Relaxed structures from a DFT study of As on Ga's site at the As core of the 30° Shockley partial in GaAs (F-43m)

They can include metastable forms and reference structures, such as a clean host or a free molecule. Learned potentials proposed many of the starting structures, and made any amorphous part.

The defect in the dipole's cell (As289Ga287), relaxed in r2SCAN:
576
Lattice="21.4436 -19.6645 0.9696 20.3312 19.6645 -0.8532 0 0 16.0337" pbc="T T T"
As 12.493 9.392 -0.371
Ga 28.723 10.228 -0.276
As 17.196 6.13 -0.195
As 24.155 6.122 -0.154
Ga 19.518 6.94 -0.158
Ga 26.461 6.937 -0.203
As 19.489 9.393 -0.165
As 26.427 9.388 -0.202
Ga 14.827 10.209 -0.24
Ga 21.806 10.206 -0.155
As 14.853 12.67 -0.208
Ga 24.224 3.67 -0.104
As 21.803 12.66 -0.114
Ga 17.185 13.485 -0.13
Ga 24.113 13.478 -0.135
As 17.248 15.941 -0.041
As 24.13 15.931 -0.049
Ga 19.578 16.777 -0.009
Ga 12.938 -2.923 0.24
Ga 26.864 -2.86 0.228
As 31.644 -3.589 0.39
Ga 10.72 -6.293 0.493
Ga 31.624 -6.071 0.489
As 10.721 -3.885 0.527
As 8.386 -7.005 0.616
Ga 6.09 -2.891 0.759
Ga 33.999 -2.808 0.861
As 6.093 -0.423 0.954
Ga 3.866 0.442 1.011
As 41.217 -0.424 1.112
Ga 38.929 0.412 1.166
As 4.208 2.884 1.215
As 34.163 -0.366 1.281
Ga 6.573 3.681 1.275
As 6.634 6.138 1.367
Ga 34.489 3.75 1.508
As 34.526 6.193 1.539
Ga 8.987 6.902 1.531
Ga 11.328 10.245 1.606
As 11.404 2.797 1.673
As 32.191 2.997 1.675
As 13.683 6.119 1.707
Ga 29.911 6.998 1.676
As 29.892 9.437 1.703
Ga 13.728 3.662 1.783
Ga 27.684 3.678 1.848
As 27.625 6.134 1.792
Ga 16.014 6.939 1.795
As 15.998 9.395 1.778
As 22.959 9.383 1.845
Ga 18.324 10.209 1.836
Ga 25.268 10.195 1.812
As 30.047 -0.41 1.949
As 18.432 2.854 1.894
As 25.387 2.854 1.904
Ga 20.747 3.667 1.908
As 20.679 6.119 1.855
Ga 22.993 6.932 1.851
As 25.253 12.643 1.85
As 18.336 12.665 1.877
Ga 20.656 13.485 1.901
As 9.472 -0.671 2.04
As 16.219 -0.417 2.034
As 23.226 -0.422 2.032
Ga 11.659 0.38 2.047
Ga 18.539 0.404 2.021
Ga 25.526 0.401 1.999
As 20.7 15.94 1.99
Ga 23.012 16.774 1.98
As 18.726 -16.788 2.212
Ga 21.037 -15.957 2.18
Ga 21.103 -6.139 2.247
As 21.046 -3.686 2.174
Ga 16.395 -2.866 2.188
Ga 23.359 -2.873 2.178
As 21.105 -13.502 2.252
Ga 16.498 -12.666 2.313
Ga 23.425 -12.685 2.261
As 16.502 -10.215 2.333
As 23.45 -10.229 2.285
Ga 18.811 -9.404 2.287
Ga 25.775 -9.417 2.326
As 18.791 -6.952 2.264
As 25.77 -6.96 2.297
Ga 14.146 -6.145 2.337
As 14.096 -3.681 2.272
As 28.055 -3.683 2.275
Ga 30.375 -2.823 2.315
Ga 28.096 -6.14 2.368
Ga 32.172 0.656 2.376
As 30.453 -10.279 2.468
Ga 11.878 -9.44 2.474
As 11.86 -6.998 2.509
As 32.793 -6.941 2.528
Ga 9.545 -3.058 2.517
Ga 7.222 -6.213 2.639
As 7.23 -3.776 2.706
Ga 35.134 -6.153 2.754
As 35.189 -3.695 2.843
Ga 37.543 -2.89 2.942
Ga 7.415 0.409 2.881
As 2.798 -0.425 3.015
Ga 0.523 0.422 3.058
As 37.787 -0.436 3.154
Ga 35.505 0.367 3.248
As 7.768 2.831 3.283
As 35.614 2.858 3.464
Ga 10.147 3.581 3.601
As 10.159 6.065 3.582
Ga 33.381 6.991 3.566
As 12.493 9.4 3.64
Ga 31.086 3.848 3.691
As 31.052 6.263 3.684
Ga 12.488 6.926 3.686
Ga 28.737 10.219 3.73
As 14.925 2.848 3.823
As 28.845 2.86 3.839
As 17.19 6.123 3.815
Ga 26.467 6.945 3.802
As 19.489 9.391 3.842
As 26.433 9.395 3.805
Ga 14.825 10.217 3.77
As 14.845 12.68 3.803
As 21.92 2.851 3.921
Ga 17.251 3.671 3.877
Ga 24.224 3.668 3.901
As 24.161 6.121 3.852
Ga 19.513 6.936 3.852
Ga 21.807 10.207 3.854
As 21.811 12.663 3.893
Ga 17.177 13.487 3.884
Ga 24.124 13.482 3.872
As 19.75 -0.418 4.018
As 26.636 -0.426 4.044
Ga 15.056 0.402 4.043
Ga 22.052 0.4 4.015
Ga 28.919 0.379 3.974
As 17.228 15.942 3.98
As 24.166 15.94 3.952
Ga 19.555 16.775 4.008
As 12.741 -0.444 4.138
As 22.174 -16.781 4.181
Ga 17.575 -15.962 4.235
Ga 24.503 -15.95 4.193
As 17.572 -3.687 4.19
As 24.535 -3.695 4.206
Ga 19.875 -2.868 4.162
Ga 26.853 -2.87 4.243
As 17.638 -13.502 4.301
As 24.581 -13.496 4.271
Ga 19.949 -12.683 4.265
Ga 26.915 -12.687 4.331
As 19.966 -10.226 4.288
As 26.951 -10.226 4.346
Ga 15.347 -9.406 4.347
Ga 22.283 -9.412 4.285
As 15.324 -6.954 4.327
As 22.268 -6.958 4.26
Ga 17.629 -6.14 4.266
Ga 24.589 -6.148 4.285
Ga 12.937 -2.89 4.289
As 13.05 -10.238 4.446
Ga 29.288 -9.418 4.446
As 29.301 -6.942 4.398
As 31.66 -3.587 4.394
Ga 10.68 -6.171 4.521
Ga 31.63 -6.07 4.493
As 8.384 -7 4.624
As 10.654 -3.707 4.568
Ga 6.152 -2.913 4.755
Ga 34.039 -2.846 4.853
As 6.34 -0.447 4.908
Ga 32.256 0.651 4.86
Ga 4.038 0.419 4.987
As 41.137 -0.425 5.152
Ga 38.854 0.416 5.215
As 4.233 2.876 5.215
As 34.378 -0.432 5.277
Ga 6.581 3.684 5.276
As 6.641 6.142 5.37
Ga 34.51 3.756 5.489
Ga 8.983 6.929 5.547
As 32.228 2.976 5.64
As 34.534 6.198 5.551
Ga 11.328 10.254 5.616
As 11.381 2.783 5.69
As 13.678 6.111 5.719
Ga 29.906 7.005 5.715
As 29.892 9.441 5.725
Ga 13.721 3.648 5.792
Ga 27.676 3.682 5.825
As 27.621 6.138 5.8
Ga 16.011 6.935 5.803
As 15.998 9.393 5.784
Ga 18.326 10.207 5.843
Ga 25.272 10.197 5.821
As 30.245 -0.353 5.945
As 18.445 2.857 5.895
As 25.381 2.854 5.911
Ga 20.756 3.671 5.914
As 20.686 6.123 5.861
Ga 22.999 6.935 5.855
As 22.963 9.386 5.853
As 25.258 12.646 5.863
As 18.341 12.663 5.881
Ga 20.66 13.485 5.905
As 16.315 -0.424 6.01
As 23.201 -0.425 6.043
Ga 18.604 0.408 6.007
Ga 25.49 0.4 6.029
As 20.711 15.941 5.988
Ga 23.026 16.778 5.975
As 18.71 -16.785 6.227
Ga 21.025 -15.953 6.195
As 21.042 -3.688 6.181
Ga 16.416 -2.875 6.189
Ga 23.354 -2.875 6.187
Ga 11.619 0.375 6.213
As 21.099 -13.498 6.264
Ga 16.503 -12.662 6.319
Ga 23.42 -12.676 6.273
As 16.502 -10.211 6.345
As 23.451 -10.22 6.294
Ga 18.812 -9.404 6.297
Ga 25.778 -9.408 6.338
As 18.789 -6.952 6.274
As 25.777 -6.95 6.306
Ga 14.166 -6.165 6.341
Ga 21.101 -6.14 6.256
As 14.127 -3.714 6.268
As 28.078 -3.665 6.279
Ga 30.402 -2.786 6.313
Ga 28.107 -6.127 6.375
As 30.451 -10.261 6.481
Ga 11.881 -9.452 6.458
As 11.875 -7.016 6.466
As 32.79 -6.935 6.54
Ga 7.23 -6.216 6.653
As 7.223 -3.777 6.743
Ga 9.522 -3.014 6.667
Ga 35.129 -6.148 6.774
As 35.172 -3.689 6.879
Ga 37.522 -2.878 6.964
As 2.844 -0.419 6.959
Ga 0.561 0.422 7.018
Ga 7.339 0.431 6.995
As 37.698 -0.418 7.213
As 9.517 -0.611 7.26
Ga 35.405 0.445 7.34
As 7.753 2.853 7.297
As 35.597 2.904 7.485
Ga 10.145 3.605 7.608
As 10.156 6.082 7.59
Ga 33.373 6.998 7.578
As 12.495 9.407 7.647
Ga 31.087 3.731 7.677
As 31.071 6.184 7.684
Ga 12.49 6.935 7.692
Ga 28.727 10.228 7.741
As 14.959 2.855 7.823
As 28.816 2.885 7.838
As 17.203 6.135 7.821
Ga 26.464 6.94 7.813
As 26.431 9.391 7.814
Ga 14.831 10.216 7.777
As 14.855 12.676 7.809
Ga 29.002 0.44 7.908
As 21.926 2.853 7.929
Ga 17.274 3.685 7.879
Ga 24.229 3.673 7.91
As 24.159 6.125 7.862
Ga 19.524 6.944 7.859
As 19.493 9.397 7.851
Ga 21.81 10.209 7.862
As 21.808 12.663 7.902
Ga 17.186 13.488 7.887
Ga 24.119 13.479 7.881
As 19.764 -0.418 8.031
As 26.702 -0.412 8.021
Ga 15.229 0.417 8.014
Ga 22.056 0.401 8.032
As 17.248 15.943 7.976
As 24.138 15.932 7.962
Ga 19.577 16.778 8.01
As 12.985 -0.464 8.082
As 22.184 -16.781 8.181
Ga 24.513 -15.953 8.194
As 17.573 -3.69 8.204
As 24.543 -3.685 8.212
Ga 19.877 -2.869 8.174
Ga 26.863 -2.86 8.243
Ga 17.575 -15.955 8.252
As 17.637 -13.497 8.312
As 24.584 -13.498 8.273
Ga 19.948 -12.68 8.277
Ga 26.918 -12.693 8.337
As 19.969 -10.223 8.298
Ga 22.285 -9.407 8.295
As 15.318 -6.957 8.349
As 22.272 -6.953 8.269
Ga 17.626 -6.142 8.278
Ga 24.593 -6.14 8.293
Ga 12.992 -2.922 8.286
As 26.951 -10.23 8.355
Ga 15.339 -9.409 8.362
As 29.296 -6.941 8.411
As 31.643 -3.587 8.407
As 13.03 -10.216 8.466
Ga 29.285 -9.415 8.46
Ga 10.734 -6.299 8.509
Ga 31.623 -6.069 8.506
As 10.762 -3.889 8.534
As 8.396 -7.003 8.632
Ga 6.103 -2.903 8.767
Ga 33.998 -2.808 8.878
As 6.144 -0.431 8.929
Ga 3.902 0.441 9.015
As 41.212 -0.424 9.139
Ga 38.926 0.413 9.189
As 4.217 2.885 9.23
As 34.159 -0.365 9.3
Ga 6.579 3.685 9.292
As 6.636 6.142 9.388
Ga 34.488 3.75 9.528
As 34.527 6.192 9.561
Ga 8.984 6.921 9.563
Ga 11.329 10.252 9.626
As 11.446 2.819 9.662
As 32.19 2.997 9.694
As 13.699 6.138 9.72
Ga 29.913 7.004 9.695
As 29.895 9.446 9.723
As 9.607 -0.605 9.797
Ga 13.763 3.686 9.785
As 27.627 6.139 9.809
Ga 16.028 6.953 9.809
As 16.006 9.407 9.794
Ga 25.279 10.209 9.828
As 18.457 2.863 9.902
As 25.389 2.857 9.92
Ga 20.765 3.679 9.921
Ga 27.685 3.682 9.865
As 20.692 6.131 9.87
Ga 23.004 6.943 9.867
As 22.97 9.395 9.862
Ga 18.332 10.217 9.853
As 18.342 12.672 9.893
As 25.271 12.66 9.866
Ga 20.662 13.49 9.917
As 16.37 -0.42 10.029
As 23.228 -0.419 10.048
As 30.043 -0.409 9.968
Ga 11.81 0.409 10.01
Ga 18.644 0.415 10.029
Ga 25.527 0.403 10.016
As 20.709 15.945 10.005
Ga 23.025 16.776 9.995
As 18.725 -16.786 10.231
Ga 21.036 -15.956 10.2
As 21.049 -3.684 10.191
Ga 16.426 -2.872 10.208
Ga 23.362 -2.87 10.195
As 21.104 -13.5 10.271
Ga 16.498 -12.666 10.332
Ga 23.424 -12.683 10.282
As 23.449 -10.226 10.303
Ga 18.813 -9.404 10.305
Ga 25.774 -9.414 10.346
As 18.793 -6.952 10.282
As 25.768 -6.957 10.316
Ga 21.105 -6.137 10.264
As 14.127 -3.695 10.306
As 28.053 -3.681 10.292
Ga 30.373 -2.822 10.333
As 16.504 -10.216 10.353
Ga 14.16 -6.15 10.363
Ga 28.094 -6.138 10.387
Ga 32.168 0.656 10.395
As 30.452 -10.266 10.495
Ga 11.876 -9.419 10.501
As 11.86 -6.971 10.543
As 32.793 -6.937 10.547
Ga 9.571 -2.986 10.47
Ga 7.242 -6.189 10.652
As 7.263 -3.746 10.715
Ga 35.135 -6.151 10.772
Ga 7.507 0.408 10.81
As 35.189 -3.693 10.86
Ga 37.544 -2.89 10.96
As 2.835 -0.424 11.024
Ga 0.549 0.421 11.071
As 37.784 -0.437 11.173
Ga 35.502 0.367 11.266
As 7.794 2.825 11.288
As 35.614 2.857 11.481
Ga 10.171 3.569 11.585
As 10.173 6.058 11.603
Ga 33.379 6.997 11.584
Ga 31.085 3.85 11.708
As 31.052 6.266 11.702
Ga 12.499 6.928 11.7
As 12.497 9.402 11.657
Ga 28.746 10.247 11.747
As 14.977 2.877 11.821
As 17.209 6.143 11.829
Ga 26.474 6.958 11.819
As 26.442 9.412 11.822
Ga 14.829 10.22 11.787
As 14.847 12.682 11.82
As 21.927 2.857 11.939
As 28.844 2.862 11.857
Ga 17.292 3.697 11.886
Ga 24.229 3.675 11.919
As 24.168 6.131 11.869
Ga 19.529 6.951 11.868
As 19.498 9.403 11.859
Ga 21.816 10.217 11.87
As 21.821 12.672 11.909
Ga 17.179 13.489 11.9
Ga 24.134 13.492 11.888
As 12.977 -0.38 12.028
Ga 15.245 0.446 11.994
Ga 22.074 0.406 12.044
Ga 28.915 0.381 11.993
As 17.233 15.944 11.996
As 24.181 15.95 11.966
Ga 19.561 16.775 12.023
As 19.78 -0.413 12.056
As 26.631 -0.423 12.065
As 22.181 -16.782 12.197
Ga 24.511 -15.954 12.211
As 17.586 -3.688 12.215
As 24.534 -3.692 12.225
Ga 19.888 -2.865 12.184
Ga 17.575 -15.962 12.253
As 17.638 -13.503 12.319
As 24.583 -13.498 12.288
Ga 19.948 -12.682 12.283
As 19.966 -10.225 12.307
Ga 22.282 -9.41 12.303
As 22.268 -6.955 12.279
Ga 17.635 -6.141 12.287
Ga 24.588 -6.145 12.304
Ga 26.852 -2.867 12.261
Ga 12.955 -2.84 12.289
Ga 26.916 -12.688 12.351
As 26.951 -10.226 12.364
Ga 15.35 -9.406 12.369
As 15.33 -6.957 12.353
As 29.3 -6.939 12.418
As 31.659 -3.586 12.412
As 13.05 -10.23 12.466
Ga 29.286 -9.414 12.471
Ga 10.678 -6.07 12.538
Ga 31.629 -6.069 12.512
As 8.398 -6.964 12.643
As 10.634 -3.569 12.593
Ga 6.169 -2.896 12.767
Ga 34.038 -2.846 12.871
As 6.433 -0.44 12.893
Ga 32.254 0.651 12.877
Ga 4.103 0.413 12.986
As 41.149 -0.425 13.16
Ga 38.862 0.415 13.228
As 4.248 2.872 13.228
As 34.375 -0.432 13.295
Ga 6.596 3.671 13.293
As 6.648 6.132 13.383
Ga 34.509 3.755 13.505
As 34.535 6.197 13.565
Ga 8.99 6.915 13.568
Ga 11.329 10.25 13.634
As 11.446 2.754 13.696
As 32.228 2.976 13.657
As 13.682 6.104 13.731
Ga 29.906 7.013 13.731
As 29.892 9.451 13.741
Ga 13.783 3.641 13.807
Ga 27.675 3.686 13.843
As 27.622 6.143 13.817
Ga 16.016 6.935 13.817
As 15.999 9.393 13.801
Ga 25.275 10.205 13.838
As 18.451 2.863 13.916
As 25.381 2.857 13.93
Ga 20.761 3.675 13.933
As 20.69 6.127 13.879
Ga 23.002 6.939 13.873
As 22.966 9.391 13.87
Ga 18.327 10.208 13.86
As 18.343 12.664 13.898
As 25.262 12.655 13.881
Ga 20.663 13.487 13.921
As 16.328 -0.417 14.035
As 30.243 -0.353 13.962
As 11.483 0.242 13.971
Ga 18.616 0.414 14.041
As 20.716 15.943 14.003
Ga 23.033 16.781 13.99
As 23.199 -0.422 14.079
Ga 25.489 0.403 14.056
As 18.713 -16.786 14.242
Ga 21.029 -15.955 14.21
As 21.044 -3.686 14.206
Ga 16.419 -2.871 14.205
Ga 23.355 -2.872 14.209
As 21.101 -13.5 14.28
Ga 16.504 -12.663 14.338
Ga 23.421 -12.677 14.289
As 23.451 -10.221 14.311
Ga 18.813 -9.403 14.316
As 18.79 -6.95 14.296
As 25.777 -6.95 14.323
Ga 21.102 -6.139 14.277
As 14.121 -3.694 14.277
As 28.077 -3.663 14.297
Ga 30.402 -2.786 14.331
As 16.504 -10.212 14.365
Ga 25.778 -9.408 14.356
Ga 14.161 -6.151 14.357
Ga 28.107 -6.125 14.394
As 30.454 -10.271 14.498
Ga 11.875 -9.426 14.467
As 11.862 -6.98 14.472
As 32.79 -6.938 14.557
Ga 7.231 -6.193 14.672
Ga 9.485 -2.886 14.748
Ga 35.129 -6.15 14.791
As 7.219 -3.753 14.766
As 35.174 -3.691 14.896
Ga 37.524 -2.879 14.979
As 2.868 -0.416 14.957
Ga 0.578 0.419 15.022
Ga 7.337 0.383 15.065
As 37.702 -0.419 15.225
As 7.736 2.822 15.315
Ga 35.408 0.445 15.354
As 35.598 2.903 15.5
As 9.492 -0.548 15.605
Ga 10.135 3.522 15.631
As 10.162 6.026 15.593
Ga 33.372 7 15.588
Ga 31.087 3.732 15.693
As 31.071 6.185 15.698
Ga 12.484 6.915 15.708
Ga 29.003 0.44 15.926
As 14.951 2.854 15.855
As 28.817 2.886 15.854
Ga 17.27 3.68 15.9
As 12.83 -0.428 16.037
As 26.704 -0.411 16.041
Ga 15.134 0.411 15.988
As 21.919 2.852 15.952
As 19.733 -0.416 16.078
Ga 22.034 0.4 16.066
As 22.189 -16.784 16.195
Ga 24.518 -15.956 16.207
As 17.563 -3.683 16.226
As 24.544 -3.686 16.231
Ga 19.869 -2.868 16.195
Ga 17.576 -15.957 16.267
As 17.638 -13.499 16.329
As 24.587 -13.501 16.286
Ga 19.949 -12.681 16.293
Ga 26.922 -12.698 16.35
As 19.97 -10.225 16.315
Ga 22.286 -9.409 16.312
As 22.274 -6.954 16.287
Ga 17.621 -6.137 16.297
Ga 24.594 -6.141 16.31
As 26.953 -10.234 16.369
Ga 15.337 -9.405 16.376
As 15.313 -6.951 16.362
As 29.297 -6.944 16.426
As 13.028 -10.213 16.468
Ga 29.287 -9.419 16.475
